Crystal record: Ge4TeS3Se4 (P1)

Ge4TeS3Se4 was derived from GeSSe (P21/c; itself a constructed crystal) by replacing 25% of the S by Te in an ordered pattern.

VASP relaxed the cell in rev-vdW-DF2, with PBE PAW potentials (S, Ge_d, Se, Te), a 500 eV cutoff, Gaussian smearing of 0.02 eV. That geometry also served for the hybrid HSE06+D3(BJ) (VASP).

Computing times, on virtual CPUs of a shared Intel Xeon server
Method | k-points | One run
rev-vdW-DF2 (VASP) | 4×3×4 | not given
r2SCAN+D3(BJ) (GPAW) | 4×3×4 | 6.7 min on 2 CPUs
HSE06+D3(BJ) (VASP) | 2×2×2 | not given
One run is the wall time to compute the 12-atom cell from scratch, at fixed geometry with those k-points, plus any analysis of its bands, orbitals and charges, which differs between methods.

Spin-orbit coupling is left out of the properties listed below, though the crystal holds Te. The formation energy's elemental references include the S8 molecule.

data_Ge4TeS3Se4
_symmetry_space_group_name_H-M 'P1'
_symmetry_Int_Tables_number 1
_cell_length_a 6.261
_cell_length_b 6.28
_cell_length_c 8.402
_cell_angle_alpha 89.66
_cell_angle_beta 88.85
_cell_angle_gamma 79.63
loop_
_atom_site_label
_atom_site_fract_x
_atom_site_fract_y
_atom_site_fract_z
Te1 0.4783 0.2775 0.8959
S1 0.4977 0.7407 0.1372
S2 0.9914 0.7396 0.3618
S3 0.9989 0.2493 0.6258
Ge1 0.8846 0.1264 0.8586
Ge2 0.135 0.8686 0.1415
Ge3 0.6301 0.8717 0.3571
Ge4 0.3606 0.13 0.6311
Se1 0.5016 0.2547 0.3845
Se2 0.4986 0.7461 0.6038
Se3 0.0208 0.7443 0.8917
Se4 0.0024 0.2511 0.1111

Property | rev-vdW-DF2 | HSE06+D3(BJ)
Band gap (eV) | 0.76 | 1.65
Formation energy (eV/atom) | −0.242 | n/a
Volume per atom (Å³) | 27.07 | n/a

In rev-vdW-DF2 the gap is indirect; the valence edge is mainly Te p and Se p; the conduction edge is mainly Se p and Ge s.

At 0 K, the machine-learned potential PET-MAD-S 1.6+D3(BJ) finds no imaginary vibration in a supercell of 48 atoms.